Relaxed point defects in BAs (P63mc)

Each is one defect in a periodic cell, named by the atoms that it adds and removes. Nearby atoms may have rearranged, and its site needn't be the most stable one. Unless it was free, the lattice is the bulk crystal's, which may come from another functional.

One interstitial H atom (As54B54H, charge +1), loosely relaxed in r2SCAN+rVV10:
109
Lattice="10.1104 0 0 5.0552 8.7559 0 0 0 16.5835" pbc="T T T"
B 6.742 0.007 0.005
B 1.688 2.917 -0.001
B 5.054 2.916 0.003
B 8.423 2.917 -0.001
B 3.379 5.831 0.005
B 10.112 5.837 0.004
H 0.436 0.119 0.898
As 3.364 0.001 2.093
As 6.73 0.009 2.091
As 1.687 2.915 2.093
As 5.053 2.915 2.091
As 8.42 2.918 2.092
As 3.375 5.824 2.092
As 6.736 5.835 2.093
As 10.111 5.837 2.09
As 15.159 8.755 2.432
B 3.371 1.946 2.792
B 6.741 1.95 2.792
B 10.109 1.991 2.838
B 5.06 4.861 2.791
B 8.431 4.869 2.789
B 11.795 4.866 2.789
B 10.109 7.782 2.789
B 13.442 7.761 2.804
B 6.777 7.759 2.852
As 3.377 1.949 4.856
As 6.745 1.951 4.856
As 10.117 1.971 4.905
As 5.063 4.865 4.854
As 8.431 4.868 4.856
As 11.804 4.868 4.855
As 6.77 7.774 4.912
As 10.118 7.788 4.855
As 13.485 7.784 4.892
B 5.064 0.979 5.543
B 3.38 3.897 5.542
B 6.75 3.897 5.543
B 11.798 6.811 5.548
B 1.699 0.981 5.558
B 8.43 0.986 5.555
B 10.12 3.917 5.558
B 5.07 6.807 5.556
B 8.454 6.805 5.562
As 1.698 0.981 7.62
As 5.065 0.979 7.608
As 8.433 0.981 7.617
As 3.38 3.897 7.607
As 6.749 3.897 7.608
As 10.12 3.904 7.616
As 5.065 6.813 7.618
As 8.442 6.813 7.619
As 11.807 6.818 7.613
B 0.013 0.008 8.297
B 3.386 0.008 8.299
B 6.751 0.009 8.299
B 1.698 2.931 8.297
B 5.067 2.927 8.296
B 8.437 2.931 8.297
B 3.382 5.843 8.298
B 6.756 5.843 8.297
B 10.127 5.847 8.299
As 0.012 0.008 10.383
As 3.385 0.008 10.382
As 6.751 0.008 10.384
As 1.698 2.928 10.381
As 5.067 2.926 10.383
As 8.437 2.929 10.382
As 3.381 5.843 10.382
As 6.755 5.843 10.382
As 10.129 5.848 10.378
B 1.697 0.981 11.066
B 5.066 0.979 11.076
B 8.434 0.979 11.07
B 3.381 3.897 11.075
B 6.75 3.897 11.075
B 10.122 3.904 11.063
B 5.065 6.814 11.067
B 8.443 6.813 11.061
B 11.808 6.817 11.075
As 1.697 0.98 13.123
As 5.064 0.978 13.139
As 8.431 0.982 13.13
As 3.379 3.895 13.138
As 6.749 3.896 13.137
As 10.121 3.909 13.119
As 5.066 6.809 13.127
As 8.449 6.809 13.116
As 11.806 6.815 13.136
B 3.376 1.948 13.825
B 6.746 1.95 13.825
B 10.117 1.967 13.78
B 5.062 4.865 13.824
B 8.432 4.867 13.82
B 11.804 4.868 13.825
B 6.764 7.776 13.769
B 10.12 7.787 13.825
B 13.489 7.786 13.81
As 10.113 1.994 15.833
As 6.787 7.755 15.817
As 3.373 1.945 15.891
As 6.742 1.95 15.89
As 5.06 4.861 15.889
As 8.431 4.867 15.888
As 11.8 4.869 15.893
As 10.118 7.783 15.894
As 13.466 7.771 15.88
B 0.016 0.009 16.284
B 6.738 5.835 16.582
B 8.424 8.754 16.581

One interstitial H atom (As114B114H, charge -1), relaxed in r2SCAN+rVV10:
229
Lattice="11.7955 8.7559 0 -1.6851 14.5931 0 3.3701 0 16.5835" pbc="T T T"
B 3.369 5.838 -0.001
B 6.739 5.84 -0.002
B 1.684 14.594 -0.001
B 5.053 14.594 0
B 3.37 17.513 -0.001
B 6.739 17.514 -0.002
As 1.684 2.921 2.086
As -0.002 5.839 2.084
As 3.37 5.84 2.086
As 6.742 5.84 2.085
As 1.685 8.756 2.081
As 5.057 8.759 2.085
As 8.426 8.758 2.085
As 11.795 8.759 2.085
As -0.001 11.675 2.083
As 3.369 11.675 2.084
As 6.739 11.678 2.085
As 10.11 11.677 2.083
As 1.685 14.594 2.086
As 5.053 14.595 2.086
As 8.424 14.595 2.084
As 3.371 17.514 2.087
As 6.741 17.513 2.086
As 10.11 17.512 2.085
As 8.425 20.432 2.083
B 1.684 4.866 2.782
B 5.057 4.866 2.782
B 0.001 7.783 2.781
B 3.371 7.783 2.782
B 6.742 7.784 2.782
B 10.112 7.783 2.782
B 1.685 10.698 2.777
B 5.056 10.702 2.781
B 8.426 10.703 2.781
B 11.795 10.703 2.783
B 0 13.619 2.782
B 3.37 13.619 2.783
B 6.74 13.622 2.782
B 10.108 13.622 2.779
B 1.686 16.539 2.785
B 5.057 16.54 2.784
B 8.426 16.538 2.783
B 6.743 19.459 2.78
B 10.11 19.457 2.78
As 3.372 1.947 4.849
As 1.684 4.866 4.845
As 5.056 4.867 4.844
As 3.371 7.785 4.845
As 6.741 7.785 4.844
As 10.11 7.784 4.845
As 1.685 10.703 4.838
As 5.056 10.703 4.844
As 8.426 10.704 4.844
As 11.796 10.704 4.845
As -0.001 13.621 4.844
As 3.369 13.621 4.844
As 6.74 13.621 4.846
As 10.109 13.622 4.84
As 5.058 16.54 4.846
As 8.428 16.54 4.846
As 11.797 16.542 4.844
As 6.74 19.458 4.841
As 10.109 19.458 4.843
B 1.683 0.971 5.539
B 3.372 3.896 5.539
B 1.686 6.811 5.535
B 5.058 6.811 5.535
B 8.426 6.809 5.534
B 0.002 9.73 5.533
B 3.37 9.729 5.534
B 6.742 9.729 5.534
B 10.112 9.729 5.535
B 1.686 12.641 5.528
B 5.055 12.646 5.534
B 8.427 12.648 5.534
B 11.791 12.651 5.529
B 3.377 15.563 5.539
B 6.743 15.566 5.536
B 10.113 15.566 5.534
B 5.061 18.487 5.53
B 8.426 18.485 5.534
B 10.111 21.402 5.534
As 1.683 0.973 7.604
As 3.374 3.898 7.603
As 6.75 3.895 7.594
As 1.684 6.815 7.6
As 5.061 6.815 7.6
As 8.427 6.814 7.6
As 3.372 9.731 7.6
As 6.741 9.731 7.6
As 10.108 9.733 7.6
As 1.684 12.645 7.591
As 5.055 12.645 7.599
As 8.425 12.648 7.6
As 11.792 12.652 7.591
As 3.376 15.566 7.604
As 6.745 15.567 7.601
As 10.113 15.569 7.599
As 8.428 18.484 7.599
As 11.794 18.488 7.599
As 10.11 21.402 7.6
B 1.697 2.915 8.296
B 5.051 2.915 8.297
B 3.373 5.847 8.288
B 6.746 5.839 8.288
B 1.686 8.759 8.288
B 5.06 8.756 8.289
B 8.427 8.759 8.289
B 11.79 8.753 8.288
B 3.368 11.672 8.287
B 6.74 11.674 8.289
B 10.111 11.678 8.288
B 1.688 14.605 8.295
B 5.064 14.588 8.288
B 8.431 14.593 8.289
B 11.795 14.594 8.287
B 6.747 17.512 8.289
B 10.113 17.513 8.288
B 8.426 20.428 8.288
B 11.797 20.428 8.288
H 3.369 1.946 9.407
As 5.029 2.902 10.358
As 3.374 5.846 10.376
As 6.743 5.832 10.377
As 1.684 8.759 10.375
As 5.059 8.756 10.376
As 8.426 8.757 10.375
As 11.789 8.752 10.375
As 3.366 11.677 10.376
As 6.742 11.674 10.377
As 10.12 11.677 10.376
As 13.513 11.656 10.357
As 1.687 14.63 10.356
As 5.064 14.588 10.374
As 8.433 14.593 10.376
As 11.799 14.586 10.376
As 6.738 17.511 10.378
As 10.112 17.514 10.376
As 8.425 20.426 10.376
As 11.803 20.435 10.376
B 3.371 3.908 11.076
B 6.734 3.887 11.072
B 1.684 6.817 11.067
B 5.06 6.815 11.069
B 8.424 6.812 11.068
B 3.371 9.732 11.067
B 6.742 9.729 11.069
B 10.107 9.731 11.067
B 13.468 9.722 11.077
B 5.057 12.645 11.067
B 8.429 12.646 11.068
B 11.806 12.644 11.071
B 1.687 12.659 11.071
B 3.384 15.56 11.076
B 6.747 15.565 11.068
B 10.116 15.567 11.068
B 8.424 18.482 11.07
B 11.793 18.492 11.068
B 10.109 21.4 11.067
As 3.371 3.897 13.132
As 6.742 3.891 13.132
As 5.057 6.81 13.132
As 8.427 6.808 13.133
As 11.796 6.81 13.131
As 3.37 9.729 13.131
As 6.742 9.727 13.132
As 10.111 9.729 13.131
As 13.479 9.728 13.134
As 1.686 12.648 13.129
As 5.056 12.646 13.131
As 8.427 12.648 13.132
As 11.796 12.647 13.129
As 3.375 15.563 13.133
As 6.742 15.566 13.132
As 10.113 15.565 13.132
As 13.48 15.566 13.131
As 8.426 18.484 13.134
As 11.797 18.487 13.132
B 3.371 1.948 13.821
B 5.056 4.866 13.825
B 8.424 4.864 13.826
B 3.369 7.785 13.822
B 6.741 7.783 13.823
B 10.11 7.785 13.822
B 1.685 10.707 13.824
B 5.055 10.702 13.822
B 8.425 10.703 13.822
B 11.795 10.704 13.825
B 3.369 13.62 13.826
B 6.74 13.621 13.822
B 10.112 13.62 13.825
B 13.478 13.622 13.825
B 5.056 16.541 13.826
B 8.427 16.539 13.824
B 11.795 16.542 13.823
B 10.11 19.459 13.823
B 11.796 22.377 13.825
As 3.37 1.946 15.887
As 5.055 4.865 15.888
As 8.426 4.865 15.889
As 3.37 7.783 15.887
As 6.741 7.781 15.888
As 10.111 7.784 15.888
As 13.481 7.782 15.887
As 5.055 10.701 15.887
As 8.426 10.701 15.887
As 11.796 10.703 15.888
As 3.37 13.619 15.889
As 6.74 13.621 15.888
As 10.107 13.621 15.889
As 13.478 13.623 15.888
As 5.056 16.539 15.889
As 8.426 16.538 15.889
As 11.794 16.539 15.888
As 10.11 19.458 15.888
As 13.479 19.455 15.887
B 3.369 0.002 16.581
B 5.055 2.92 16.582
B 3.368 5.839 16.581
B 5.055 8.756 16.579
B 8.425 8.757 16.58
B 11.796 8.758 16.581
B 3.368 11.674 16.58
B 6.739 11.675 16.58
B 10.109 11.677 16.582
B 13.48 11.678 16.58
B 11.791 14.595 16.581
B 13.479 17.513 16.581
B 11.795 20.431 16.58

One interstitial H atom (As114B114H, atomic moments summing to 0.6 μB), relaxed in r2SCAN+rVV10:
229
Lattice="11.7955 8.7559 0 -1.6851 14.5931 0 3.3701 0 16.5835" pbc="T T T"
B -0.002 5.838 -0.001
B 3.365 5.835 -0.001
B 1.684 8.759 -0.001
B 5.052 14.592 0
B 3.367 17.51 -0.001
B 6.738 17.513 -0.001
H 11.808 8.759 0.85
As 1.677 2.913 2.085
As -0.002 5.839 2.086
As 3.365 5.836 2.088
As 6.738 5.837 2.085
As 1.685 8.759 2.087
As 5.057 8.755 2.086
As 8.432 8.755 2.084
As -0.003 11.682 2.084
As 3.369 11.674 2.085
As 6.741 11.674 2.085
As 10.114 11.67 2.083
As 1.677 14.592 2.084
As 5.053 14.592 2.088
As 8.425 14.593 2.087
As 3.365 17.511 2.086
As 6.739 17.513 2.088
As 10.109 17.516 2.085
As 8.425 20.437 2.085
As 11.793 8.756 2.608
B 1.681 4.86 2.784
B 5.053 4.863 2.782
B -0.001 7.784 2.781
B 3.37 7.782 2.782
B 6.744 7.781 2.781
B 1.684 10.704 2.783
B 5.057 10.699 2.781
B 8.428 10.699 2.781
B 3.366 13.618 2.782
B 6.741 13.618 2.782
B 10.112 13.617 2.782
B 1.681 16.536 2.781
B 5.053 16.538 2.782
B 8.426 16.538 2.782
B 6.74 19.459 2.783
B 10.11 19.461 2.781
B 10.062 7.754 2.855
B 11.794 10.754 2.856
B 0.046 13.592 2.855
As 3.373 1.947 4.846
As 5.053 4.866 4.844
As 3.369 7.783 4.845
As 6.736 7.782 4.847
As 5.057 10.7 4.843
As 8.425 10.704 4.846
As 3.373 13.619 4.849
As 6.741 13.621 4.845
As 10.11 13.625 4.848
As 5.055 16.537 4.845
As 8.424 16.541 4.844
As 11.795 16.542 4.843
As 6.735 19.456 4.849
As 10.109 19.457 4.847
As 1.683 4.868 4.85
As 10.075 7.764 4.908
As 1.688 10.702 4.85
As 11.795 10.741 4.909
As 0.031 13.602 4.908
B 3.37 3.892 5.536
B 1.684 6.812 5.534
B 5.054 6.81 5.533
B 0.001 9.728 5.535
B 3.373 9.726 5.534
B 6.742 9.727 5.534
B 5.06 12.645 5.533
B 8.428 12.649 5.535
B 3.372 15.563 5.534
B 6.742 15.566 5.534
B 10.11 15.569 5.534
B 5.053 18.481 5.534
B 8.424 18.483 5.534
B 1.693 0.977 5.551
B 8.396 6.794 5.574
B 10.104 9.732 5.552
B 1.712 12.632 5.574
B 11.795 12.679 5.575
B 10.11 21.395 5.552
As 1.687 0.977 7.609
As 3.373 3.895 7.599
As 6.741 3.892 7.6
As 1.684 6.814 7.599
As 5.055 6.812 7.598
As 8.411 6.804 7.62
As 3.372 9.73 7.599
As 6.742 9.73 7.599
As 10.107 9.732 7.61
As 1.697 12.643 7.62
As 5.059 12.646 7.598
As 8.429 12.651 7.599
As 11.796 12.664 7.622
As 3.372 15.566 7.598
As 6.741 15.567 7.597
As 10.111 15.569 7.6
As 8.424 18.483 7.598
As 11.797 18.485 7.6
As 10.108 21.399 7.61
B 1.687 2.925 8.294
B 5.059 2.918 8.287
B 3.37 5.843 8.285
B 6.732 5.833 8.304
B 1.688 8.757 8.29
B 5.057 8.756 8.29
B 8.423 8.753 8.297
B 11.795 8.755 8.292
B 3.38 11.67 8.299
B 6.748 11.673 8.286
B 10.112 11.679 8.298
B 1.689 14.593 8.294
B 5.059 14.592 8.285
B 8.427 14.595 8.29
B 11.796 14.603 8.304
B 6.741 17.51 8.29
B 10.111 17.513 8.291
B 8.419 20.424 8.292
B 11.799 20.426 8.294
As 5.058 2.921 10.37
As 3.371 5.844 10.368
As 6.736 5.835 10.384
As 1.686 8.757 10.378
As 5.058 8.755 10.377
As 8.425 8.755 10.381
As 11.793 8.753 10.374
As 3.381 11.67 10.376
As 6.75 11.671 10.368
As 10.113 11.675 10.382
As 13.484 11.679 10.375
As 1.688 14.594 10.375
As 5.061 14.59 10.369
As 8.428 14.593 10.377
As 11.796 14.599 10.385
As 6.741 17.51 10.378
As 10.11 17.511 10.378
As 8.42 20.423 10.372
As 11.797 20.426 10.375
B 3.372 3.905 11.054
B 6.74 3.891 11.074
B 1.686 6.815 11.075
B 5.053 6.812 11.074
B 8.424 6.809 11.073
B 3.372 9.728 11.074
B 6.741 9.729 11.073
B 10.11 9.729 11.074
B 13.478 9.732 11.062
B 1.689 12.645 11.061
B 5.069 12.643 11.055
B 8.427 12.649 11.073
B 11.797 12.651 11.073
B 3.375 15.569 11.061
B 6.741 15.566 11.071
B 10.109 15.569 11.076
B 8.424 18.483 11.074
B 11.795 18.484 11.073
B 10.101 21.397 11.056
As 3.372 3.911 13.105
As 6.741 3.889 13.135
As 5.054 6.812 13.136
As 8.424 6.807 13.135
As 11.78 6.801 13.106
As 3.372 9.726 13.135
As 6.743 9.726 13.135
As 10.111 9.728 13.135
As 13.478 9.731 13.118
As 1.687 12.642 13.116
As 5.075 12.637 13.105
As 8.428 12.646 13.135
As 11.797 12.648 13.135
As 3.376 15.567 13.117
As 6.742 15.565 13.134
As 10.11 15.566 13.137
As 13.482 15.569 13.137
As 8.425 18.481 13.137
As 11.796 18.483 13.135
B 3.371 1.977 13.768
B 5.055 4.867 13.821
B 8.424 4.864 13.826
B 3.369 7.785 13.83
B 6.739 7.783 13.825
B 10.108 7.782 13.821
B 1.685 10.702 13.82
B 5.057 10.702 13.82
B 8.425 10.702 13.825
B 11.796 10.703 13.821
B 3.397 13.605 13.767
B 6.742 13.62 13.821
B 10.111 13.621 13.826
B 13.48 13.624 13.82
B 5.055 16.538 13.822
B 8.424 16.538 13.828
B 11.794 16.54 13.827
B 10.109 19.457 13.82
B 11.771 22.362 13.77
As 3.37 1.974 15.811
As 13.455 7.766 15.814
As 3.397 13.603 15.81
As 5.051 4.861 15.888
As 8.423 4.862 15.891
As 3.37 7.784 15.893
As 6.739 7.781 15.891
As 10.113 7.781 15.888
As 5.055 10.704 15.888
As 8.426 10.699 15.889
As 11.798 10.701 15.887
As 6.739 13.619 15.888
As 10.109 13.618 15.891
As 13.482 13.619 15.887
As 5.054 16.536 15.888
As 8.424 16.537 15.892
As 11.795 16.538 15.892
As 10.109 19.458 15.887
As 13.479 19.457 15.886
B 1.685 14.593 16.229
B 5.047 2.911 16.573
B 10.108 5.837 16.581
B 8.425 8.754 16.581
B 11.804 8.755 16.572
B 3.365 11.683 16.572
B 6.74 11.675 16.581
B 10.111 11.673 16.581
B 13.487 11.669 16.572
B 5.045 14.59 16.572
B 11.795 14.592 16.582
B 13.479 17.514 16.582
B 11.797 20.438 16.573
